Relaxed surfaces of NaCaSi3Co3ZrMg (P4/nmm)

Miller indices refer to the conventional cell with roughly a = 3.8 Å, c = 51.2 Å. A slab's termination, or an adsorbate's site, needn't be the most stable one. Unless it was free, the lattice is the bulk crystal's, which may come from another functional.

A (112) slab (16 Ca, 48 Co, 16 Mg, 16 Na, 48 Si and 16 Zr atoms), relaxed in r2SCAN+rVV10 with the first 64 atoms held:
160
Lattice="5.3091 0 0 0 51.8541 0 0 0 25.6009" pbc="T T F"
Si 2.655 19.448 10.883
Co 1.327 32.382 10.88
Co 3.982 32.382 10.88
Ca 0 20.69 11.011
Co 1.327 8.675 11.109
Co 3.982 8.675 11.109
Na 0 47.228 11.074
Mg 2.655 22.82 11.23
Na 2.655 49.855 11.344
Mg 0 24.397 11.393
Co 1.327 37.101 11.366
Co 3.982 37.101 11.366
Na 0 0.641 11.616
Co 1.327 13.394 11.594
Co 3.982 13.394 11.594
Mg 2.655 26.098 11.568
Mg 0 27.676 11.73
Na 2.655 3.267 11.886
Ca 2.655 29.805 11.949
Co 1.327 41.82 11.852
Co 3.982 41.82 11.852
Co 1.327 18.113 12.08
Co 3.982 18.113 12.08
Si 0 31.047 12.077
Ca 0 6.081 12.176
Si 2.655 7.339 12.305
Si 2.655 33.426 12.322
Zr 0 34.609 12.444
Si 0 9.718 12.55
Si 2.655 35.767 12.563
Zr 2.655 10.901 12.672
Si 0 12.058 12.791
Si 0 38.165 12.81
Zr 2.655 39.322 12.929
Si 2.655 14.456 13.038
Si 0 40.505 13.051
Zr 0 15.614 13.157
Si 2.655 16.797 13.279
Si 2.655 42.884 13.295
Ca 0 44.142 13.425
Si 0 19.176 13.524
Co 1.327 32.111 13.521
Co 3.982 32.111 13.521
Co 1.327 8.403 13.749
Co 3.982 8.403 13.749
Ca 2.655 20.418 13.652
Na 2.655 46.956 13.715
Mg 0 22.548 13.871
Mg 2.655 24.125 14.033
Co 1.327 36.829 14.006
Co 3.982 36.829 14.006
Na 0 49.583 13.985
Co 1.327 13.123 14.235
Co 3.982 13.123 14.235
Mg 0 25.826 14.208
Na 2.655 0.369 14.257
Mg 2.655 27.404 14.371
Na 0 2.995 14.527
Co 1.327 41.548 14.492
Co 3.982 41.548 14.492
Ca 0 29.533 14.59
Co 1.327 17.841 14.721
Co 3.982 17.841 14.721
Si 2.655 30.776 14.718
Si 0 12.388 7.565
Ca 0 44.005 7.603
Si 2.655 42.828 7.685
Si 2.655 14.987 7.752
Zr 2.655 39.74 7.848
Si 0 39.763 7.884
Zr 0 16.091 8.116
Si 2.655 17.226 8.091
Ca 2.655 20.807 8.122
Si 0 19.621 8.151
Co 1.333 10.735 8.293
Co 3.976 10.735 8.293
Na 2.655 47.248 8.3
Co 1.44 32.887 8.404
Co 3.869 32.887 8.404
Mg 0 23.108 8.634
Na 0 50.055 8.736
Mg 2.655 24.675 8.754
Co 1.196 37.758 8.753
Co 4.113 37.758 8.753
Co 1.303 13.616 8.87
Co 4.006 13.616 8.87
Mg 0 26.372 8.934
Na 2.655 0.89 9.029
Ca 0 30.291 9.019
Co 1.255 41.722 8.999
Co 4.054 41.722 8.999
Na 0 3.638 9.133
Ca 2.655 7.109 9.102
Si 0 8.836 9.109
Mg 2.655 27.968 9.14
Co 1.317 18.384 9.398
Co 3.992 18.384 9.398
Si 2.655 31.329 9.379
Si 0 33.797 9.738
Zr 2.655 34.992 9.808
Si 0 36.14 9.781
Si 2.655 9.949 9.937
Si 2.655 12.309 10.06
Zr 0 11.355 10.25
Si 2.655 38.412 10.231
Si 0 14.676 10.384
Zr 0 39.555 10.496
Si 2.655 40.773 10.463
Si 0 42.991 10.461
Ca 2.655 44.151 10.467
Zr 2.655 15.863 10.564
Si 0 17.05 10.661
Si 0 33.173 14.94
Zr 2.655 34.36 15.037
Ca 2.655 6.073 15.134
Si 0 7.232 15.14
Si 2.655 9.45 15.138
Zr 0 10.669 15.104
Si 0 35.547 15.217
Si 2.655 11.811 15.37
Zr 0 38.868 15.351
Si 2.655 37.914 15.541
Si 2.655 40.274 15.664
Si 0 14.084 15.82
Zr 2.655 15.232 15.793
Si 0 16.426 15.863
Si 2.655 18.895 16.222
Co 1.317 31.839 16.203
Co 3.992 31.839 16.203
Mg 2.655 22.255 16.461
Si 0 41.387 16.492
Ca 2.655 43.114 16.499
Na 0 46.586 16.468
Co 1.255 8.501 16.602
Co 4.054 8.501 16.602
Ca 0 19.933 16.582
Na 2.655 49.333 16.572
Mg 0 23.851 16.667
Co 1.303 36.607 16.73
Co 4.006 36.607 16.73
Co 1.196 12.465 16.848
Co 4.113 12.465 16.848
Mg 2.655 25.549 16.847
Na 0 0.168 16.864
Mg 0 27.115 16.966
Co 1.44 17.336 17.197
Co 3.869 17.336 17.197
Na 2.655 2.975 17.301
Co 1.333 39.488 17.308
Co 3.976 39.488 17.308
Si 0 30.603 17.45
Ca 2.655 29.416 17.479
Si 2.655 32.997 17.51
Zr 0 34.132 17.485
Si 0 10.46 17.716
Zr 2.655 10.483 17.753
Si 2.655 35.236 17.849
Si 2.655 7.396 17.916
Ca 0 6.218 17.998
Si 0 37.835 18.036

A (107) slab (16 Ca, 48 Co, 16 Mg, 16 Na, 48 Si and 16 Zr atoms), relaxed in r2SCAN+rVV10 with the first 60 atoms held:
160
Lattice="3.7541 0 0 0 57.8899 0 0 0 28.482" pbc="T T F"
Co 0.939 15.433 11.883
Na 2.816 56.739 11.861
Zr 2.816 7.391 11.999
Si 2.816 40.481 12.005
Ca 0.939 28.341 12.14
Co 2.816 36.458 12.062
Mg 0.939 20.379 12.297
Na 0.939 53.534 12.335
Zr 0.939 12.465 12.478
Co 0.939 41.538 12.543
Co 2.816 4.423 12.594
Zr 2.816 33.496 12.659
Mg 2.816 25.581 12.84
Na 2.816 50.317 12.802
Ca 2.816 17.62 12.997
Si 0.939 5.479 13.132
Co 0.939 9.502 13.075
Zr 0.939 38.57 13.138
Co 2.816 30.528 13.254
Na 0.939 47.112 13.276
Si 2.816 10.575 13.622
Co 2.816 14.581 13.556
Si 2.816 2.496 13.719
Co 0.939 35.606 13.734
Ca 2.816 43.739 13.665
Mg 0.939 23.316 13.793
Si 0.939 31.584 13.792
Si 0.939 15.655 14.103
Si 0.939 7.575 14.2
Co 2.816 40.686 14.215
Co 0.939 3.571 14.267
Si 2.816 36.681 14.282
Si 2.816 28.601 14.379
Co 2.816 8.65 14.748
Si 2.816 12.672 14.69
Mg 2.816 20.94 14.689
Ca 0.939 0.517 14.817
Si 0.939 41.761 14.763
Co 0.939 29.676 14.926
Si 0.939 33.681 14.86
Co 0.939 13.729 15.228
Na 2.816 55.034 15.206
Zr 2.816 5.687 15.344
Si 2.816 38.777 15.35
Co 2.816 34.754 15.407
Ca 0.939 26.637 15.485
Mg 0.939 18.675 15.642
Na 0.939 51.83 15.68
Zr 0.939 10.76 15.823
Co 2.816 2.719 15.939
Co 0.939 39.833 15.888
Zr 2.816 31.792 16.004
Na 2.816 48.613 16.147
Mg 2.816 23.877 16.185
Ca 2.816 15.916 16.342
Co 0.939 7.798 16.42
Si 0.939 3.775 16.477
Zr 0.939 36.866 16.483
Co 2.816 28.824 16.599
Na 0.939 45.408 16.621
Si 0.939 11.167 7.543
Co 2.816 43.678 7.502
Si 2.816 32.929 7.61
Si 0.939 44.747 7.717
Si 2.816 15.666 7.936
Ca 0.939 4.855 7.986
Si 0.939 37.118 8.142
Co 2.816 12.096 8.196
Mg 2.816 24.305 8.269
Na 2.816 1.276 8.364
Co 0.939 33.596 8.38
Co 0.939 16.625 8.541
Ca 0.939 30.577 8.546
Si 2.816 41.775 8.613
Zr 2.816 9.418 8.781
Co 2.816 38.055 8.764
Ca 2.816 18.925 8.922
Na 0.939 55.652 8.993
Mg 0.939 21.95 9.054
Co 0.939 42.919 9.087
Zr 0.939 14.011 9.182
Co 2.816 6.323 9.418
Mg 2.816 27.416 9.382
Zr 2.816 35.35 9.375
Si 0.939 7.347 9.496
Na 2.816 52.212 9.505
Na 0.939 48.696 9.671
Co 0.939 11.239 9.839
Co 2.816 32.36 9.87
Zr 0.939 40.127 9.882
Ca 2.816 45.284 9.96
Co 2.816 16.212 10.187
Si 2.816 4.31 10.319
Si 2.816 12.259 10.368
Co 0.939 37.288 10.417
Mg 0.939 25.102 10.513
Si 0.939 33.322 10.522
Si 0.939 17.347 10.667
Co 2.816 42.314 10.812
Co 0.939 5.397 10.906
Si 0.939 9.272 10.871
Si 2.816 30.348 10.944
Si 2.816 38.357 10.953
Si 0.939 43.401 11.305
Ca 0.939 2.315 11.431
Co 2.816 10.323 11.436
Si 2.816 14.375 11.377
Mg 2.816 22.678 11.399
Co 0.939 31.39 11.556
Si 0.939 35.398 11.565
Si 2.816 8.859 16.917
Co 2.816 12.867 16.926
Co 0.939 33.934 17.046
Mg 0.939 21.578 17.083
Si 0.939 29.882 17.105
Ca 2.816 41.942 17.051
Si 2.816 0.855 17.177
Si 0.939 5.9 17.529
Si 0.939 13.909 17.538
Si 2.816 34.985 17.61
Co 2.816 38.86 17.576
Co 0.939 1.943 17.67
Si 2.816 26.909 17.815
Si 2.816 10.934 17.96
Mg 2.816 19.154 17.969
Co 2.816 6.968 18.065
Si 0.939 31.997 18.113
Si 0.939 39.947 18.163
Co 0.939 28.045 18.294
Ca 0.939 56.862 18.522
Zr 2.816 4.13 18.6
Co 0.939 11.896 18.612
Co 2.816 33.018 18.643
Na 2.816 53.451 18.811
Si 2.816 36.909 18.986
Na 0.939 49.935 18.976
Zr 0.939 8.906 19.107
Mg 0.939 16.841 19.1
Co 0.939 37.933 19.064
Zr 2.816 30.246 19.3
Co 2.816 1.337 19.395
Mg 2.816 22.307 19.428
Na 2.816 46.494 19.489
Ca 0.939 25.332 19.56
Co 0.939 6.201 19.717
Zr 0.939 34.839 19.701
Si 0.939 2.482 19.869
Ca 2.816 13.679 19.936
Co 2.816 27.632 19.941
Co 2.816 10.661 20.102
Na 0.939 42.981 20.118
Mg 0.939 19.952 20.213
Si 2.816 7.138 20.34
Co 0.939 32.16 20.286
Si 0.939 28.59 20.546
Ca 2.816 39.402 20.496
Si 2.816 57.399 20.765
Si 0.939 11.328 20.872
Si 2.816 33.09 20.939
Co 0.939 0.578 20.98

A (105) slab (12 Ca, 36 Co, 12 Mg, 12 Na, 36 Si and 12 Zr atoms), relaxed in r2SCAN+rVV10 with the first 64 atoms held:
120
Lattice="3.7541 0 0 0 54.8908 0 0 0 28.9099" pbc="T T F"
Si 2.816 40.254 11.762
Si 0.939 35.136 11.898
Ca 2.816 18.968 12.006
Si 2.816 30.036 12.039
Zr 0.939 13.788 12.119
Mg 0.939 24.718 12.101
Co 0.939 41.368 12.168
Na 0.939 46.99 12.216
Zr 2.816 8.693 12.262
Co 2.816 36.268 12.309
Ca 0.939 3.498 12.369
Co 0.939 31.169 12.451
Co 2.816 16.019 12.931
Ca 2.816 43.69 13.013
Co 0.939 10.92 13.073
Zr 0.939 38.495 13.12
Na 2.816 0.198 13.166
Co 2.816 5.82 13.214
Si 0.939 17.152 13.343
Mg 2.816 22.47 13.281
Zr 2.816 33.401 13.263
Ca 0.939 28.221 13.376
Si 2.816 12.052 13.485
Si 0.939 6.934 13.62
Co 2.816 40.726 13.932
Na 0.939 51.965 14.027
Co 0.939 35.626 14.073
Co 2.816 30.527 14.215
Si 2.816 14.263 14.289
Si 0.939 41.86 14.344
Si 0.939 9.145 14.424
Mg 2.816 25.567 14.408
Mg 0.939 20.338 14.502
Si 2.816 36.76 14.486
Si 2.816 4.044 14.566
Si 0.939 31.641 14.621
Co 0.939 15.378 14.695
Co 2.816 10.278 14.837
Na 2.816 48.83 14.883
Co 0.939 5.178 14.978
Si 2.816 38.97 15.29
Si 0.939 33.853 15.425
Ca 2.816 17.684 15.534
Zr 0.939 12.504 15.646
Mg 0.939 23.435 15.629
Si 2.816 28.752 15.567
Co 0.939 40.084 15.696
Na 0.939 45.706 15.744
Zr 2.816 7.409 15.79
Co 2.816 34.984 15.837
Ca 0.939 2.214 15.897
Co 0.939 29.885 15.979
Co 2.816 14.736 16.459
Ca 2.816 42.406 16.541
Co 0.939 9.636 16.601
Zr 0.939 37.211 16.648
Co 2.816 4.536 16.742
Na 2.816 53.805 16.694
Mg 2.816 21.186 16.808
Zr 2.816 32.117 16.791
Si 0.939 15.869 16.871
Ca 0.939 26.937 16.904
Si 2.816 10.768 17.012
Si 0.939 5.65 17.147
Si 2.816 7.588 7.298
Co 0.939 8.215 8.084
Si 2.816 32.181 8.31
Ca 0.939 5.377 8.534
Zr 2.816 9.995 8.865
Co 0.939 32.817 9.06
Na 2.816 1.912 9.56
Ca 0.939 29.943 9.615
Co 2.816 7.208 9.691
Co 0.939 12.156 9.66
Si 2.816 13.281 9.845
Zr 2.816 34.613 9.845
Mg 2.816 23.881 9.869
Si 0.939 8.228 10.226
Na 0.939 53.501 10.504
Co 0.939 36.895 10.642
Si 2.816 15.544 10.688
Co 2.816 31.872 10.696
Mg 2.816 26.947 10.828
Si 2.816 5.331 10.941
Mg 0.939 21.715 10.92
Si 2.816 38.018 10.86
Si 0.939 10.437 10.964
Si 0.939 32.924 11.2
Co 2.816 11.572 11.347
Co 0.939 16.518 11.255
Na 2.816 50.243 11.386
Co 0.939 6.427 11.451
Co 2.816 39.477 17.459
Na 0.939 50.553 17.524
Co 0.939 34.333 17.563
Si 2.816 12.981 17.71
Co 2.816 29.386 17.655
Si 2.816 35.467 17.946
Si 0.939 7.887 18.05
Mg 2.816 24.19 17.99
Si 0.939 40.574 17.969
Mg 0.939 18.958 18.082
Co 0.939 14.033 18.214
Si 0.939 30.36 18.222
Co 2.816 9.009 18.268
Na 2.816 47.294 18.406
Si 2.816 37.676 18.684
Mg 0.939 22.023 19.041
Zr 0.939 11.291 19.065
Si 0.939 32.623 19.065
Co 0.939 38.696 19.219
Ca 2.816 15.961 19.295
Co 2.816 33.749 19.25
Na 0.939 43.992 19.35
Co 2.816 13.088 19.85
Zr 0.939 35.91 20.045
Ca 2.816 40.528 20.376
Si 0.939 13.724 20.6
Co 2.816 37.69 20.826
Si 0.939 38.316 21.612

A (106) slab (12 Ca, 36 Co, 12 Mg, 12 Na, 36 Si and 12 Zr atoms), relaxed in r2SCAN+rVV10 with the first 68 atoms held:
120
Lattice="3.7541 0 0 0 56.2852 0 0 0 29.2757" pbc="T T F"
Mg 2.816 18.721 11.715
Si 2.816 0.251 11.843
Co 0.939 37.651 11.789
Si 0.939 5.35 12.021
Si 2.816 10.467 12.208
Ca 0.939 24.454 12.171
Na 0.939 43.26 12.19
Co 0.939 1.357 12.326
Zr 2.816 29.631 12.383
Co 2.816 6.456 12.504
Zr 0.939 34.724 12.559
Co 0.939 11.554 12.682
Mg 0.939 16.516 12.801
Ca 2.816 39.916 12.778
Mg 2.816 21.741 13.034
Ca 0.939 54.626 13.057
Co 2.816 26.703 13.153
Zr 2.816 3.533 13.276
Co 0.939 31.801 13.331
Zr 0.939 8.626 13.452
Co 2.816 36.9 13.509
Si 0.939 27.79 13.628
Na 2.816 51.283 13.645
Ca 2.816 13.803 13.664
Si 2.816 32.907 13.814
Co 2.816 0.605 14.046
Si 0.939 38.006 13.992
Mg 0.939 19.536 14.12
Co 0.939 5.704 14.224
Na 0.939 48.112 14.309
Co 2.816 10.803 14.402
Si 2.816 24.847 14.391
Si 0.939 1.692 14.52
Si 0.939 29.947 14.569
Si 2.816 6.808 14.706
Si 2.816 35.063 14.755
Si 0.939 11.907 14.885
Co 0.939 25.952 14.873
Na 2.816 44.928 14.967
Co 2.816 31.05 15.051
Mg 2.816 17.218 15.156
Co 0.939 36.149 15.23
Si 2.816 55.034 15.283
Si 0.939 3.848 15.462
Si 2.816 8.965 15.648
Ca 0.939 22.952 15.611
Na 0.939 41.757 15.63
Zr 2.816 28.129 15.824
Co 0.939 56.139 15.766
Co 2.816 4.953 15.945
Zr 0.939 33.222 16
Co 0.939 10.051 16.123
Mg 0.939 15.014 16.241
Ca 2.816 38.414 16.219
Mg 2.816 20.239 16.475
Ca 0.939 53.124 16.498
Co 2.816 25.201 16.593
Zr 2.816 2.03 16.716
Co 0.939 30.299 16.771
Zr 0.939 7.123 16.892
Co 2.816 35.398 16.95
Ca 2.816 12.3 17.105
Si 0.939 26.288 17.068
Na 2.816 49.78 17.086
Si 2.816 31.404 17.254
Si 0.939 36.504 17.433
Co 2.816 55.388 17.486
Mg 0.939 18.034 17.56
Si 2.816 28.809 7.365
Si 2.816 2.658 8.247
Co 0.939 29.384 8.18
Ca 0.939 26.482 8.454
Co 0.939 3.244 9.048
Zr 2.816 31.11 9.08
Ca 0.939 0.386 9.417
Mg 2.816 23.456 9.577
Co 2.816 28.292 9.723
Zr 2.816 4.984 9.937
Co 0.939 33.281 10.014
Na 2.816 53.143 10.18
Si 0.939 29.29 10.321
Si 2.816 34.401 10.276
Co 2.816 2.179 10.622
Mg 0.939 21.114 10.717
Co 0.939 7.182 10.877
Si 2.816 26.341 10.858
Na 0.939 49.818 10.897
Si 0.939 3.19 11.188
Si 2.816 8.291 11.167
Si 0.939 31.462 11.187
Si 2.816 36.626 11.241
Co 0.939 27.417 11.43
Co 2.816 32.577 11.646
Na 2.816 46.538 11.567
Co 0.939 4.178 17.63
Na 0.939 46.501 17.709
Co 2.816 9.337 17.846
Si 0.939 0.128 18.035
Si 2.816 5.292 18.089
Si 0.939 28.464 18.109
Si 2.816 33.564 18.087
Si 0.939 10.414 18.418
Co 2.816 29.573 18.399
Na 2.816 43.222 18.379
Mg 2.816 15.641 18.559
Co 0.939 34.576 18.654
Si 0.939 2.354 19
Si 2.816 7.465 18.955
Na 0.939 39.897 19.095
Co 2.816 3.473 19.262
Zr 0.939 31.771 19.339
Co 0.939 8.463 19.552
Mg 0.939 13.298 19.699
Ca 2.816 36.368 19.858
Zr 0.939 5.644 20.196
Co 2.816 33.51 20.227
Ca 2.816 10.272 20.821
Si 0.939 34.097 21.029
Co 2.816 7.37 21.096
Si 0.939 7.946 21.911

A (102) slab (12 Ca, 36 Co, 12 Mg, 12 Na, 36 Si and 12 Zr atoms), relaxed in r2SCAN+rVV10 with the first 45 atoms held:
120
Lattice="3.7541 0 0 0 52.1252 0 0 0 26.1473" pbc="T T F"
Co 0.939 12.378 11.034
Na 0.939 51.681 11.064
Si 2.816 13.57 11.207
Si 2.816 39.754 11.225
Co 0.939 40.927 11.396
Si 2.816 15.899 11.546
Ca 0.939 28.839 11.533
Co 0.939 17.072 11.717
Ca 2.816 43.372 11.752
Ca 0.939 4.968 11.852
Co 2.816 31.268 11.887
Ca 2.816 19.501 12.071
Si 0.939 32.441 12.057
Co 2.816 7.413 12.208
Si 0.939 8.586 12.379
Si 0.939 34.77 12.396
Na 2.816 48.784 12.539
Mg 2.816 23.189 12.607
Co 2.816 35.962 12.57
Si 0.939 10.914 12.718
Co 2.816 12.108 12.891
Zr 0.939 38.307 12.911
Mg 2.816 26.45 13.082
Zr 0.939 14.451 13.233
Na 2.816 1.898 13.302
Co 2.816 40.656 13.253
Si 0.939 41.85 13.427
Co 2.816 16.802 13.575
Si 2.816 29.804 13.57
Si 0.939 17.995 13.748
Co 0.939 30.997 13.744
Si 2.816 5.949 13.892
Na 0.939 45.901 14.017
Co 0.939 7.143 14.065
Zr 2.816 33.348 14.086
Mg 0.939 21.349 14.237
Zr 2.816 9.492 14.408
Co 0.939 35.691 14.427
Si 2.816 36.885 14.601
Co 0.939 11.838 14.749
Mg 0.939 24.61 14.711
Na 0.939 51.14 14.779
Si 2.816 13.029 14.922
Si 2.816 39.213 14.94
Co 0.939 40.386 15.111
Ca 2.816 42.69 7.11
Ca 0.939 30.104 7.492
Si 2.816 39.734 7.552
Ca 0.939 6.425 7.725
Ca 2.816 19.407 7.834
Co 0.939 40.836 7.839
Si 2.816 16.092 7.87
Co 0.939 17.206 8.128
Si 0.939 33.122 8.243
Co 2.816 32.017 8.36
Si 0.939 35.58 8.55
Si 0.939 9.282 8.555
Co 2.816 8.188 8.703
Si 0.939 11.717 8.842
Mg 2.816 23.724 9.04
Co 2.816 36.627 8.951
Na 2.816 48.962 9.051
Co 2.816 12.761 9.221
Mg 2.816 27.157 9.195
Na 2.816 2.994 9.289
Zr 0.939 38.679 9.298
Na 0.939 45.644 9.388
Co 2.816 41.076 9.502
Zr 0.939 14.901 9.576
Si 0.939 42.304 9.559
Si 2.816 30.367 9.82
Co 2.816 17.283 9.854
Si 0.939 18.512 9.954
Co 0.939 31.616 10.021
Si 2.816 6.514 10.136
Co 0.939 7.767 10.343
Mg 0.939 21.646 10.254
Zr 2.816 34.052 10.279
Zr 2.816 10.196 10.599
Co 0.939 36.238 10.743
Mg 0.939 25.243 10.946
Si 2.816 37.42 10.971
Si 2.816 15.351 15.199
Co 0.939 16.486 15.457
Ca 0.939 28.507 15.589
Co 2.816 30.811 15.605
Si 0.939 31.993 15.669
Ca 2.816 42.525 15.748
Co 2.816 6.965 15.938
Ca 0.939 4.721 15.968
Si 0.939 8.147 15.991
Ca 2.816 18.685 16.064
Si 0.939 34.311 16.169
Na 2.816 48.128 16.196
Mg 2.816 22.57 16.273
Co 2.816 35.493 16.29
Si 0.939 10.467 16.486
Co 2.816 11.644 16.612
Zr 0.939 37.762 16.564
Zr 0.939 13.919 16.873
Mg 2.816 25.961 16.967
Co 2.816 39.756 17.011
Na 2.816 1.392 17.148
Co 2.816 15.876 17.303
Si 0.939 40.712 17.437
Co 0.939 30.809 17.472
Zr 2.816 32.729 17.607
Si 0.939 16.862 17.742
Co 0.939 7.01 17.818
Si 2.816 29.809 17.76
Na 0.939 45.237 17.824
Zr 2.816 8.915 17.936
Mg 0.939 20.796 18.035
Co 0.939 35.488 18.053
Si 2.816 6.048 18.158
Mg 0.939 23.935 18.258
Si 2.816 36.624 18.291
Na 0.939 50.398 18.343
Co 0.939 11.657 18.366
Si 2.816 12.801 18.602
